Relaxed structures from a DFT study of the Σ9 (114)[1-10] symmetric tilt grain boundary in bcc Ta

They can include metastable forms and reference structures, such as a clean host or a free molecule. Learned potentials proposed many of the starting structures, and made any amorphous part.

One form of the boundary (Ta140), relaxed in r2SCAN:
140
Lattice="9.3474 0 0 -4.6737 9.9145 0 0 0 27.838" pbc="T T T"
Ta -0.011 1.59 0.099
Ta 4.685 1.59 0.099
Ta -2.337 6.53 0.088
Ta 2.337 6.619 0.162
Ta 7.011 3.797 0.648
Ta 2.337 3.884 0.81
Ta 0.013 8.78 0.817
Ta 4.661 8.78 0.817
Ta 2.337 1.103 1.662
Ta -0.095 6.134 1.908
Ta 4.769 6.134 1.908
Ta 7.011 1.36 2.063
Ta 0.187 3.222 2.328
Ta 4.487 3.222 2.328
Ta -2.337 8.151 2.333
Ta 2.337 8.256 2.398
Ta 0.128 0.274 3.168
Ta 4.546 0.274 3.168
Ta 7.011 4.419 3.226
Ta 2.337 5.475 3.218
Ta -0.928 2.325 4.722
Ta 5.602 2.325 4.722
Ta 2.337 2.64 4.722
Ta 0.056 4.899 4.722
Ta 4.618 4.899 4.722
Ta -2.337 6.754 4.722
Ta 0.642 7.6 4.722
Ta 4.032 7.6 4.722
Ta -2.337 9.638 4.722
Ta 2.337 9.833 4.722
Ta 7.011 4.419 6.217
Ta 2.337 5.475 6.226
Ta 0.128 0.274 6.275
Ta 4.546 0.274 6.275
Ta 2.337 8.256 7.045
Ta 0.187 3.222 7.115
Ta 4.487 3.222 7.115
Ta -2.337 8.151 7.11
Ta 7.011 1.36 7.38
Ta -0.095 6.134 7.535
Ta 4.769 6.134 7.535
Ta 2.337 1.103 7.782
Ta 2.337 3.884 8.634
Ta 0.013 8.78 8.627
Ta 4.661 8.78 8.627
Ta 7.011 3.797 8.795
Ta -0.011 1.59 9.344
Ta 4.685 1.59 9.344
Ta 2.337 6.619 9.281
Ta -2.337 6.53 9.356
Ta 0.048 4.414 10.107
Ta 4.626 4.414 10.107
Ta -2.337 9.352 10.121
Ta 2.337 9.367 10.071
Ta 2.337 2.179 10.939
Ta 7.011 2.179 10.944
Ta 0.02 7.167 10.87
Ta 4.654 7.167 10.87
Ta 0 0 11.681
Ta 4.674 0 11.681
Ta -2.337 4.957 11.681
Ta 2.337 4.957 11.681
Ta -2.337 7.736 12.419
Ta 2.337 7.736 12.423
Ta 0.02 2.747 12.492
Ta 4.654 2.747 12.492
Ta 7.011 0.562 13.241
Ta 2.337 0.547 13.291
Ta 0.048 5.5 13.255
Ta 4.626 5.5 13.255
Ta 7.011 3.384 14.007
Ta -0.011 8.325 14.018
Ta 4.685 8.325 14.018
Ta 2.337 3.296 14.081
Ta -2.337 6.117 14.567
Ta 0.013 1.135 14.736
Ta 4.661 1.135 14.736
Ta 2.337 6.03 14.729
Ta 2.337 8.812 15.581
Ta -0.095 3.78 15.827
Ta 4.769 3.78 15.827
Ta -2.337 8.554 15.982
Ta 0.187 6.692 16.247
Ta 4.487 6.692 16.247
Ta 2.337 1.658 16.317
Ta 7.011 1.764 16.252
Ta 2.337 4.44 17.137
Ta -2.337 5.495 17.145
Ta 0.128 9.64 17.087
Ta 4.546 9.64 17.087
Ta 2.337 0.081 18.641
Ta 7.011 0.277 18.641
Ta 0.642 2.315 18.641
Ta 4.032 2.315 18.641
Ta 7.011 3.16 18.641
Ta 0.056 5.016 18.641
Ta 4.618 5.016 18.641
Ta 2.337 7.275 18.641
Ta -0.928 7.589 18.641
Ta 5.602 7.589 18.641
Ta 2.337 4.44 20.145
Ta -2.337 5.495 20.136
Ta 0.128 9.64 20.194
Ta 4.546 9.64 20.194
Ta 2.337 1.658 20.964
Ta 7.011 1.764 21.029
Ta 0.187 6.692 21.034
Ta 4.487 6.692 21.034
Ta -2.337 8.554 21.299
Ta -0.095 3.78 21.454
Ta 4.769 3.78 21.454
Ta 2.337 8.812 21.701
Ta 0.013 1.135 22.545
Ta 4.661 1.135 22.545
Ta 2.337 6.03 22.553
Ta -2.337 6.117 22.714
Ta 2.337 3.296 23.2
Ta 7.011 3.384 23.275
Ta -0.011 8.325 23.263
Ta 4.685 8.325 23.263
Ta 2.337 0.547 23.99
Ta 7.011 0.562 24.04
Ta 0.048 5.5 24.026
Ta 4.626 5.5 24.026
Ta 0.02 2.747 24.789
Ta 4.654 2.747 24.789
Ta -2.337 7.736 24.863
Ta 2.337 7.736 24.858
Ta 0 0 25.6
Ta 4.674 0 25.6
Ta -2.337 4.957 25.6
Ta 2.337 4.957 25.6
Ta 2.337 2.179 26.342
Ta 7.011 2.179 26.338
Ta 0.02 7.167 26.411
Ta 4.654 7.167 26.411
Ta 0.048 4.414 27.174
Ta 4.626 4.414 27.174
Ta -2.337 9.352 27.16
Ta 2.337 9.367 27.21

One form of the boundary (Ta140), relaxed in r2SCAN:
140
Lattice="7.0106 4.9572 0 -4.6737 9.9145 0 0 0 27.8404" pbc="T T T"
Ta 2.331 7.152 0.049
Ta -2.321 7.16 0.06
Ta 0.007 12.106 0.05
Ta 2.365 4.399 0.834
Ta 4.626 9.359 0.838
Ta 2.324 14.331 0.847
Ta 0.028 9.366 0.858
Ta 0.003 6.543 1.57
Ta 4.658 6.57 1.619
Ta -2.351 11.492 1.596
Ta 2.373 11.551 1.659
Ta 0.001 3.796 2.152
Ta 4.695 3.845 2.309
Ta -2.34 8.762 2.297
Ta 2.343 8.83 2.347
Ta 0.049 11.033 3.242
Ta 2.2 6.094 3.328
Ta -2.209 6.182 3.459
Ta 0.037 1.34 3.567
Ta 2.542 3.167 3.813
Ta 0.084 8.166 3.84
Ta 4.563 8.209 3.83
Ta 2.301 13.202 3.9
Ta 0.077 4.408 4.735
Ta 4.586 5.313 4.656
Ta -2.205 10.024 4.68
Ta 2.348 10.445 4.726
Ta 1.521 2.254 6.224
Ta 2.393 4.894 6.224
Ta -0.103 6.787 6.224
Ta 5.726 7.305 6.224
Ta -3.081 7.565 6.224
Ta 2.699 7.727 6.224
Ta 0.097 9.647 6.224
Ta 4.68 9.886 6.224
Ta 0.348 12.487 6.224
Ta 2.302 14.743 6.224
Ta 0.077 4.408 7.714
Ta 2.348 10.445 7.722
Ta 4.586 5.313 7.792
Ta -2.205 10.024 7.768
Ta 2.301 13.202 8.548
Ta 2.542 3.167 8.635
Ta 0.084 8.166 8.609
Ta 4.563 8.209 8.618
Ta 0.037 1.34 8.881
Ta -2.209 6.182 8.989
Ta 2.2 6.094 9.12
Ta 0.049 11.033 9.206
Ta 4.695 3.845 10.14
Ta 2.343 8.83 10.102
Ta -2.34 8.762 10.151
Ta 0.001 3.796 10.296
Ta 4.658 6.57 10.829
Ta 2.373 11.551 10.789
Ta 0.003 6.543 10.878
Ta -2.351 11.492 10.853
Ta 2.365 4.399 11.614
Ta 0.028 9.366 11.59
Ta 4.626 9.359 11.61
Ta 2.324 14.331 11.602
Ta -2.321 7.16 12.388
Ta 2.331 7.152 12.4
Ta 0.007 12.106 12.398
Ta -0.008 2.181 12.46
Ta 0.006 4.939 13.179
Ta 4.667 4.968 13.202
Ta -2.33 9.904 13.166
Ta 2.331 9.933 13.189
Ta 2.345 12.691 13.908
Ta 2.33 2.766 13.971
Ta 0.005 7.72 13.969
Ta 4.658 7.712 13.98
Ta 0.013 0.54 14.767
Ta -2.289 5.513 14.758
Ta 2.309 5.506 14.778
Ta -0.028 10.472 14.754
Ta 4.688 3.379 15.516
Ta -2.322 8.302 15.539
Ta 2.334 8.329 15.49
Ta -0.036 3.321 15.58
Ta 2.336 11.076 16.072
Ta 4.677 6.11 16.217
Ta -2.358 11.027 16.229
Ta -0.006 6.041 16.267
Ta 2.288 3.839 17.162
Ta 0.137 8.778 17.248
Ta 4.546 8.69 17.379
Ta 2.3 13.532 17.488
Ta -0.205 11.705 17.733
Ta 0.036 1.67 17.82
Ta -2.226 6.662 17.75
Ta 2.253 6.706 17.76
Ta -0.011 4.427 18.646
Ta 4.542 4.848 18.6
Ta -2.249 9.559 18.576
Ta 2.26 10.464 18.655
Ta 0.035 0.129 20.144
Ta 1.989 2.385 20.144
Ta -2.344 4.986 20.144
Ta 2.24 5.225 20.144
Ta -0.362 7.145 20.144
Ta 5.418 7.307 20.144
Ta -3.389 7.566 20.144
Ta 2.44 8.085 20.144
Ta -0.057 9.978 20.144
Ta 0.816 12.618 20.144
Ta -0.011 4.427 21.643
Ta 2.26 10.464 21.634
Ta 4.542 4.848 21.689
Ta -2.249 9.559 21.712
Ta 0.036 1.67 22.469
Ta -2.226 6.662 22.538
Ta 2.253 6.706 22.529
Ta -0.205 11.705 22.555
Ta 2.3 13.532 22.801
Ta 4.546 8.69 22.909
Ta 0.137 8.778 23.04
Ta 2.288 3.839 23.127
Ta -0.006 6.041 24.022
Ta 4.677 6.11 24.071
Ta -2.358 11.027 24.06
Ta 2.336 11.076 24.216
Ta -0.036 3.321 24.709
Ta -2.322 8.302 24.75
Ta 4.688 3.379 24.773
Ta 2.334 8.329 24.798
Ta 0.013 0.54 25.522
Ta -2.289 5.513 25.53
Ta 2.309 5.506 25.51
Ta -0.028 10.472 25.534
Ta 2.33 2.766 26.318
Ta 0.005 7.72 26.32
Ta 4.658 7.712 26.308
Ta 2.345 12.691 26.38
Ta 0.006 4.939 27.109
Ta 4.667 4.968 27.086
Ta -2.33 9.904 27.122
Ta 2.331 9.933 27.099
Ta -0.008 2.181 27.828

One form of the boundary (Ta36), relaxed in r2SCAN:
{"group": "Cmcm", "cell": {"a": 4.674, "b": 9.914, "c": 28.429}, "sites": [["Ta", "4c", 0, 0.145, 0.25], ["Ta", "4c", 0, 0.1465, 0.75], ["Ta", "8f", 0, 0.027, 0.652], ["Ta", "8f", 0, 0.0833, 0.0418], ["Ta", "8f", 0, 0.1957, 0.5687], ["Ta", "8f", 0, 0.2472, 0.1228], ["Ta", "8f", 0, 0.3117, 0.677], ["Ta", "8f", 0, 0.3613, 0.0127], ["Ta", "8f", 0, 0.4144, 0.2012], ["Ta", "8f", 0, 0.477, 0.5962]]}

One form of the boundary (Ta74), relaxed in r2SCAN:
74
Lattice="7.0106 -4.9572 0 2.3369 4.9572 0 0 0 29.4769" pbc="T T T"
Ta 2.322 0.264 0.022
Ta 6.999 -2.505 0.601
Ta 4.661 2.501 0.739
Ta 4.719 -0.232 1.673
Ta 9.239 -0.002 1.991
Ta 4.483 -3.132 2.227
Ta 2.387 1.936 2.25
Ta 2.373 -0.915 3.092
Ta 6.873 -1.743 3.154
Ta 4.581 -1.434 4.642
Ta 7.523 0.771 4.642
Ta 1.119 1.071 4.642
Ta 4.279 1.365 4.642
Ta 2.339 3.536 4.642
Ta 6.873 -1.743 6.129
Ta 2.373 -0.915 6.191
Ta 2.387 1.936 7.033
Ta 4.483 -3.132 7.056
Ta 9.239 -0.002 7.292
Ta 4.719 -0.232 7.61
Ta 4.661 2.501 8.544
Ta 6.999 -2.505 8.682
Ta 7.027 0.228 9.329
Ta 2.322 0.264 9.261
Ta 4.64 -1.91 10.035
Ta 2.383 3.038 10.019
Ta 4.673 0.821 10.828
Ta 7.016 -4.132 10.874
Ta 2.352 -1.379 11.633
Ta 7 -1.388 11.624
Ta 2.347 1.388 12.398
Ta 6.995 1.379 12.388
Ta 2.332 4.132 13.148
Ta 4.675 -0.821 13.194
Ta 6.965 -3.038 14.002
Ta 4.708 1.91 13.987
Ta 2.32 -0.228 14.693
Ta 7.025 -0.264 14.761
Ta 2.348 2.505 15.339
Ta 4.686 -2.501 15.478
Ta 4.628 0.232 16.412
Ta 0.108 0.002 16.73
Ta 6.961 -1.936 16.988
Ta 4.865 3.132 16.965
Ta 6.974 0.915 17.831
Ta 2.475 1.743 17.893
Ta 7.008 -3.536 19.38
Ta 5.068 -1.365 19.38
Ta 8.228 -1.071 19.38
Ta 1.824 -0.771 19.38
Ta 4.767 1.434 19.38
Ta 6.974 0.915 20.929
Ta 2.475 1.743 20.867
Ta 6.961 -1.936 21.772
Ta 4.865 3.132 21.795
Ta 0.108 0.002 22.03
Ta 4.628 0.232 22.348
Ta 4.686 -2.501 23.282
Ta 2.348 2.505 23.421
Ta 7.025 -0.264 23.999
Ta 2.32 -0.228 24.067
Ta 6.965 -3.038 24.758
Ta 4.708 1.91 24.773
Ta 4.675 -0.821 25.566
Ta 2.332 4.132 25.612
Ta 2.347 1.388 26.362
Ta 6.995 1.379 26.372
Ta 2.352 -1.379 27.127
Ta 7 -1.388 27.136
Ta 7.016 -4.132 27.886
Ta 4.673 0.821 27.932
Ta 4.64 -1.91 28.725
Ta 2.383 3.038 28.741
Ta 7.027 0.228 29.431

One form of the boundary (Ta34), relaxed in r2SCAN:
{"group": "Cmcm", "cell": {"a": 4.674, "b": 9.914, "c": 26.892}, "sites": [["Ta", "4b", 0, 0.5, 0], ["Ta", "4c", 0, 0.0064, 0.25], ["Ta", "4c", 0, 0.2853, 0.75], ["Ta", "8f", 0, 0.0566, 0.058], ["Ta", "8f", 0, 0.1127, 0.6465], ["Ta", "8f", 0, 0.1717, 0.1728], ["Ta", "8f", 0, 0.2223, 0.5292], ["Ta", "8f", 0, 0.3372, 0.0876], ["Ta", "8f", 0, 0.3869, 0.615], ["Ta", "8f", 0, 0.4456, 0.1985]]}

One form of the boundary (Ta132), relaxed in r2SCAN:
132
Lattice="7.0106 4.9572 0 -4.6737 9.9145 0 0 0 26.2498" pbc="T T T"
Ta -1.165 8.823 0.045
Ta 3.508 8.786 0.012
Ta 1.162 13.766 0.017
Ta 1.175 1.105 0.817
Ta 3.502 6.049 0.789
Ta -1.171 6.085 0.822
Ta 1.172 11.024 0.848
Ta -1.128 3.304 1.595
Ta 3.494 3.33 1.609
Ta -3.49 8.272 1.621
Ta 1.131 8.271 1.618
Ta 3.503 10.413 2.327
Ta 5.828 5.435 2.356
Ta 1.161 5.471 2.365
Ta -1.132 10.459 2.395
Ta 3.516 7.683 2.931
Ta 1.192 2.757 3.091
Ta -1.168 7.741 3.142
Ta 1.159 12.637 3.083
Ta -3.454 9.951 3.979
Ta -1.307 5.009 4.079
Ta 1.295 10.05 4.194
Ta 3.536 5.218 4.312
Ta -0.969 2.095 4.569
Ta 1.056 7.132 4.584
Ta 3.568 12.047 4.601
Ta -1.207 12.128 4.652
Ta 1.075 4.239 5.414
Ta 1.298 13.951 5.437
Ta 3.57 8.294 5.495
Ta -1.157 9.375 5.487
Ta 1.475 1.515 6.98
Ta -1.118 3.831 6.98
Ta 3.466 3.752 6.98
Ta 2.207 6.232 6.98
Ta 5.003 6.151 6.98
Ta -0.823 6.673 6.98
Ta -3.417 8.584 6.98
Ta 1.168 8.82 6.98
Ta 3.404 10.668 6.98
Ta 0.449 11.471 6.98
Ta 1.075 4.239 8.545
Ta 3.57 8.294 8.464
Ta -1.157 9.375 8.472
Ta 1.298 13.951 8.522
Ta -1.207 12.128 9.307
Ta -0.969 2.095 9.39
Ta 1.056 7.132 9.375
Ta 3.568 12.047 9.358
Ta 3.536 5.218 9.647
Ta 1.295 10.05 9.765
Ta -1.307 5.009 9.88
Ta -3.454 9.951 9.98
Ta -1.168 7.741 10.817
Ta 1.192 2.757 10.868
Ta 1.159 12.637 10.876
Ta 3.516 7.683 11.028
Ta 5.828 5.435 11.603
Ta 1.161 5.471 11.594
Ta 3.503 10.413 11.632
Ta -1.132 10.459 11.564
Ta 3.494 3.33 12.35
Ta -3.49 8.272 12.338
Ta 1.131 8.271 12.341
Ta -1.128 3.304 12.364
Ta 1.175 1.105 13.142
Ta -1.171 6.085 13.137
Ta 1.172 11.024 13.111
Ta 3.502 6.049 13.17
Ta -1.165 8.823 13.914
Ta 3.508 8.786 13.947
Ta 1.162 13.766 13.942
Ta 1.164 3.848 13.973
Ta 1.206 6.601 14.743
Ta 5.827 6.6 14.746
Ta -1.157 11.542 14.734
Ta 3.465 11.567 14.72
Ta 3.469 4.413 15.52
Ta -1.166 4.459 15.452
Ta -3.491 9.436 15.481
Ta 1.176 9.401 15.49
Ta -1.179 7.188 16.056
Ta 1.177 2.234 16.208
Ta 1.145 12.115 16.216
Ta 3.505 7.131 16.267
Ta 5.791 4.921 17.104
Ta 3.644 9.862 17.204
Ta 1.041 4.821 17.319
Ta -1.199 9.654 17.437
Ta -1.231 2.825 17.726
Ta 1.281 7.739 17.709
Ta 3.305 12.777 17.694
Ta 3.544 2.744 17.777
Ta 1.261 10.633 18.539
Ta 1.039 0.921 18.562
Ta 3.494 5.496 18.612
Ta -1.233 6.578 18.62
Ta 1.888 3.401 20.104
Ta -1.067 4.203 20.104
Ta 1.169 6.052 20.104
Ta 5.753 6.288 20.104
Ta 3.16 8.198 20.104
Ta 0.13 8.639 20.104
Ta -2.666 8.72 20.104
Ta 3.455 11.041 20.104
Ta -1.129 11.12 20.104
Ta 0.862 13.357 20.104
Ta 1.039 0.921 21.647
Ta 3.494 5.496 21.597
Ta -1.233 6.578 21.588
Ta 1.261 10.633 21.67
Ta 3.544 2.744 22.432
Ta -1.231 2.825 22.482
Ta 1.281 7.739 22.5
Ta 3.305 12.777 22.515
Ta -1.199 9.654 22.772
Ta 1.041 4.821 22.89
Ta 3.644 9.862 23.005
Ta 5.791 4.921 23.104
Ta 3.505 7.131 23.941
Ta 1.177 2.234 24.001
Ta 1.145 12.115 23.993
Ta -1.179 7.188 24.153
Ta 3.469 4.413 24.689
Ta -3.491 9.436 24.728
Ta 1.176 9.401 24.719
Ta -1.166 4.459 24.757
Ta 1.206 6.601 25.466
Ta 5.827 6.6 25.463
Ta -1.157 11.542 25.474
Ta 3.465 11.567 25.489
Ta 1.164 3.848 26.236

The boundary's supercell (Ta100), relaxed in r2SCAN:
100
Lattice="7.0106 -4.9572 0 7.0106 4.9572 0 0 0 26.3652" pbc="T T T"
Ta 4.724 -0.83 0.012
Ta 6.976 4.126 0.006
Ta 11.675 1.349 0.779
Ta 2.344 1.404 0.825
Ta 7.014 1.362 0.779
Ta 7.007 -1.362 1.598
Ta 11.677 -1.404 1.552
Ta 2.347 -1.349 1.598
Ta 7.045 -4.126 2.371
Ta 9.297 0.829 2.364
Ta 4.692 0.855 2.437
Ta 4.675 -1.971 3.091
Ta 9.344 -1.984 3.14
Ta 7.011 2.967 3.145
Ta 11.682 0.237 3.691
Ta 2.357 0.268 3.888
Ta 6.991 0.274 3.881
Ta 6.826 -2.408 4.9
Ta 9.523 2.543 4.892
Ta 4.678 2.689 5.06
Ta 9.215 -0.355 5.346
Ta 4.675 -0.341 5.398
Ta 7.138 4.608 5.356
Ta 9.23 -3.224 6.208
Ta 7.129 1.74 6.208
Ta 11.677 0.833 6.269
Ta 6.985 -3.605 7.78
Ta 4.67 -1.758 7.78
Ta 10.344 -1.267 7.78
Ta 1.931 -0.848 7.78
Ta 7.4 -0.84 7.78
Ta 4.676 1.104 7.78
Ta 9.365 1.348 7.78
Ta 6.002 3.693 7.78
Ta 11.677 0.834 9.29
Ta 9.23 -3.223 9.351
Ta 7.13 1.74 9.352
Ta 9.215 -0.355 10.214
Ta 4.676 -0.34 10.162
Ta 7.138 4.608 10.204
Ta 4.678 2.689 10.5
Ta 6.827 -2.408 10.66
Ta 9.523 2.543 10.667
Ta 2.358 0.269 11.672
Ta 6.991 0.274 11.678
Ta 11.682 0.237 11.869
Ta 9.345 -1.983 12.42
Ta 7.011 2.968 12.414
Ta 4.675 -1.97 12.468
Ta 4.692 0.856 13.123
Ta 7.045 -4.126 13.189
Ta 9.297 0.83 13.195
Ta 7.007 -1.362 13.962
Ta 11.677 -1.404 14.008
Ta 2.347 -1.349 13.961
Ta 2.344 1.404 14.734
Ta 11.675 1.349 14.78
Ta 7.014 1.362 14.78
Ta 4.724 -0.829 15.547
Ta 9.329 -0.855 15.619
Ta 6.976 4.126 15.553
Ta 7.01 -2.967 16.328
Ta 4.677 1.984 16.322
Ta 9.346 1.971 16.274
Ta 2.339 -0.237 16.873
Ta 7.03 -0.274 17.064
Ta 11.664 -0.268 17.07
Ta 4.498 -2.543 18.075
Ta 7.195 2.408 18.083
Ta 9.343 -2.689 18.243
Ta 6.883 -4.608 18.538
Ta 4.807 0.355 18.528
Ta 9.346 0.341 18.58
Ta 6.892 -1.74 19.391
Ta 4.792 3.224 19.391
Ta 2.344 -0.833 19.452
Ta 8.019 -3.693 20.962
Ta 4.656 -1.348 20.963
Ta 9.345 -1.104 20.962
Ta 6.621 0.84 20.963
Ta 12.09 0.848 20.962
Ta 3.678 1.267 20.963
Ta 9.351 1.758 20.962
Ta 7.036 3.605 20.962
Ta 6.892 -1.74 22.534
Ta 2.344 -0.834 22.473
Ta 4.791 3.223 22.534
Ta 9.345 0.34 23.344
Ta 6.883 -4.608 23.386
Ta 4.806 0.355 23.397
Ta 9.343 -2.689 23.682
Ta 7.194 2.408 23.842
Ta 4.498 -2.543 23.85
Ta 7.03 -0.274 24.861
Ta 11.664 -0.269 24.854
Ta 2.339 -0.237 25.051
Ta 7.01 -2.968 25.597
Ta 4.676 1.983 25.602
Ta 9.346 1.97 25.651
Ta 9.329 -0.856 26.305

The cleaved cell (Ta100, net moment 3.2 μB), relaxed in r2SCAN:
100
Lattice="7.0106 -4.9572 0 7.0106 4.9572 0 0 0 39.3652" pbc="T T F"
Ta 4.673 -1.568 6.788
Ta 4.678 1.155 7.355
Ta 6.901 -3.675 7.475
Ta 9.452 1.277 7.478
Ta 2.355 -0.863 8.049
Ta 6.991 -0.86 8.044
Ta 11.678 -0.929 8.105
Ta 9.35 -3.079 8.741
Ta 7.007 1.877 8.751
Ta 4.671 -3.073 8.912
Ta 4.675 -0.32 9.606
Ta 9.324 -0.326 9.589
Ta 7.029 4.629 9.575
Ta 7.031 -2.548 10.341
Ta 4.673 2.419 10.313
Ta 9.325 2.416 10.342
Ta 2.331 0.237 11.117
Ta 7.014 0.233 11.13
Ta 11.684 0.226 11.138
Ta 9.358 -1.96 11.924
Ta 6.997 2.996 11.926
Ta 4.676 -1.946 11.951
Ta 6.998 -4.148 12.721
Ta 4.688 0.822 12.678
Ta 9.342 0.813 12.728
Ta 2.327 -1.37 13.466
Ta 7.03 -1.391 13.465
Ta 11.674 -1.394 13.468
Ta 2.336 1.387 14.223
Ta 11.675 1.349 14.271
Ta 7.02 1.355 14.268
Ta 4.721 -0.848 15.038
Ta 6.968 4.114 15.049
Ta 9.346 -0.871 15.106
Ta 7.011 -2.993 15.821
Ta 9.347 1.95 15.762
Ta 4.679 1.962 15.822
Ta 2.339 -0.253 16.367
Ta 11.664 -0.296 16.548
Ta 7.035 -0.293 16.551
Ta 4.49 -2.58 17.592
Ta 7.199 2.378 17.595
Ta 9.35 -2.718 17.755
Ta 6.88 -4.629 18.029
Ta 4.809 0.331 18.028
Ta 9.35 0.311 18.074
Ta 6.896 -1.76 18.885
Ta 2.339 -0.852 18.949
Ta 4.795 3.197 18.889
Ta 8.017 -3.716 20.461
Ta 4.653 -1.373 20.459
Ta 9.35 -1.13 20.46
Ta 6.608 0.823 20.457
Ta 12.092 0.822 20.458
Ta 3.673 1.241 20.46
Ta 9.351 1.732 20.46
Ta 7.038 3.583 20.462
Ta 6.9 -1.758 22.033
Ta 2.34 -0.854 21.973
Ta 4.791 3.199 22.032
Ta 9.349 0.314 22.84
Ta 6.878 -4.625 22.884
Ta 4.81 0.326 22.886
Ta 9.35 -2.719 23.184
Ta 4.494 -2.591 23.324
Ta 7.192 2.375 23.338
Ta 7.036 -0.303 24.375
Ta 11.668 -0.311 24.384
Ta 2.332 -0.271 24.561
Ta 7.01 -3.006 25.1
Ta 4.684 1.947 25.093
Ta 9.35 1.942 25.149
Ta 9.338 -0.88 25.81
Ta 4.721 -0.862 25.874
Ta 6.974 4.099 25.871
Ta 7.03 1.343 26.631
Ta 2.333 1.379 26.682
Ta 11.673 1.356 26.672
Ta 11.671 -1.391 27.427
Ta 2.348 -1.389 27.452
Ta 7.01 -1.41 27.457
Ta 7 -4.177 28.226
Ta 4.692 0.774 28.22
Ta 9.343 0.776 28.215
Ta 9.326 -2.002 29.038
Ta 7.028 2.956 29.032
Ta 4.678 -1.993 29.056
Ta 2.317 0.214 29.793
Ta 7.032 0.215 29.792
Ta 11.682 0.226 29.761
Ta 4.676 2.425 30.45
Ta 6.997 -2.538 30.601
Ta 9.356 2.415 30.593
Ta 4.671 -0.397 31.272
Ta 9.365 -0.316 31.313
Ta 6.99 4.641 31.324
Ta 9.45 -3.142 31.888
Ta 6.912 1.828 31.883
Ta 4.659 -3.272 32.014
Ta 11.681 -1.028 32.577

The cleaved cell (Ta100, net moment 1.1 μB), relaxed in r2SCAN:
100
Lattice="7.0106 -4.9572 0 7.0106 4.9572 0 0 0 39.3652" pbc="T T F"
Ta 9.224 -0.353 7.123
Ta 7.004 4.588 7.13
Ta 7.022 -2.559 7.713
Ta 9.2 2.4 7.718
Ta 4.619 2.565 7.839
Ta 2.287 0.265 8.358
Ta 6.93 0.26 8.368
Ta 11.61 0.355 8.383
Ta 4.609 -1.906 9.115
Ta 9.268 -1.919 9.206
Ta 6.955 3.037 9.228
Ta 6.916 -4.123 9.94
Ta 4.614 0.839 9.915
Ta 9.296 0.824 9.951
Ta 2.302 -1.357 10.697
Ta 6.927 -1.37 10.69
Ta 11.601 -1.364 10.703
Ta 2.269 1.41 11.473
Ta 6.952 1.392 11.516
Ta 11.607 1.397 11.518
Ta 4.648 -0.787 12.293
Ta 6.906 4.165 12.323
Ta 9.271 -0.828 12.375
Ta 9.278 1.995 13.008
Ta 6.94 -2.948 13.053
Ta 4.61 2.004 13.082
Ta 2.283 -0.225 13.62
Ta 6.953 -0.255 13.782
Ta 11.599 -0.258 13.798
Ta 4.438 -2.54 14.824
Ta 7.122 2.42 14.835
Ta 9.278 -2.674 14.988
Ta 6.81 -4.586 15.27
Ta 9.283 0.346 15.307
Ta 4.738 0.371 15.281
Ta 6.829 -1.71 16.128
Ta 4.718 3.239 16.137
Ta 2.267 -0.821 16.197
Ta 7.94 -3.673 17.704
Ta 4.584 -1.332 17.705
Ta 9.277 -1.088 17.707
Ta 6.528 0.871 17.715
Ta 12.021 0.867 17.704
Ta 3.595 1.281 17.708
Ta 9.277 1.766 17.701
Ta 6.962 3.628 17.705
Ta 2.265 -0.815 19.216
Ta 6.824 -1.714 19.284
Ta 4.718 3.241 19.284
Ta 6.808 -4.587 20.136
Ta 9.276 0.345 20.094
Ta 4.73 0.369 20.137
Ta 9.275 -2.685 20.415
Ta 4.42 -2.54 20.575
Ta 7.122 2.42 20.577
Ta 6.957 -0.252 21.618
Ta 11.596 -0.254 21.619
Ta 2.265 -0.219 21.804
Ta 6.938 -2.949 22.343
Ta 4.605 2.008 22.343
Ta 9.277 1.989 22.397
Ta 9.277 -0.833 23.049
Ta 4.649 -0.803 23.11
Ta 6.893 4.155 23.11
Ta 6.952 1.398 23.91
Ta 11.601 1.398 23.909
Ta 2.266 1.435 23.956
Ta 2.266 -1.33 24.706
Ta 6.952 -1.347 24.71
Ta 11.602 -1.347 24.71
Ta 6.922 -4.115 25.465
Ta 4.62 0.843 25.465
Ta 9.277 0.842 25.459
Ta 4.603 -1.906 26.257
Ta 9.277 -1.903 26.264
Ta 6.939 3.051 26.258
Ta 2.266 0.309 27.033
Ta 6.94 0.308 27.021
Ta 11.614 0.308 27.021
Ta 6.937 -2.472 27.789
Ta 4.606 2.485 27.789
Ta 9.277 2.49 27.791
Ta 4.606 -0.284 28.601
Ta 9.277 -0.279 28.589
Ta 6.937 4.673 28.601
Ta 4.603 -3.062 29.428
Ta 9.277 -3.061 29.429
Ta 6.94 1.895 29.428
Ta 2.266 -0.835 30.128
Ta 6.939 -0.835 30.127
Ta 11.614 -0.835 30.127
Ta 6.94 -3.59 30.948
Ta 4.603 1.366 30.949
Ta 9.276 1.368 30.949
Ta 4.601 -1.415 31.595
Ta 9.276 -1.413 31.592
Ta 6.942 3.543 31.595
Ta 2.266 0.697 32.243
Ta 6.94 0.697 32.239
Ta 11.612 0.697 32.239
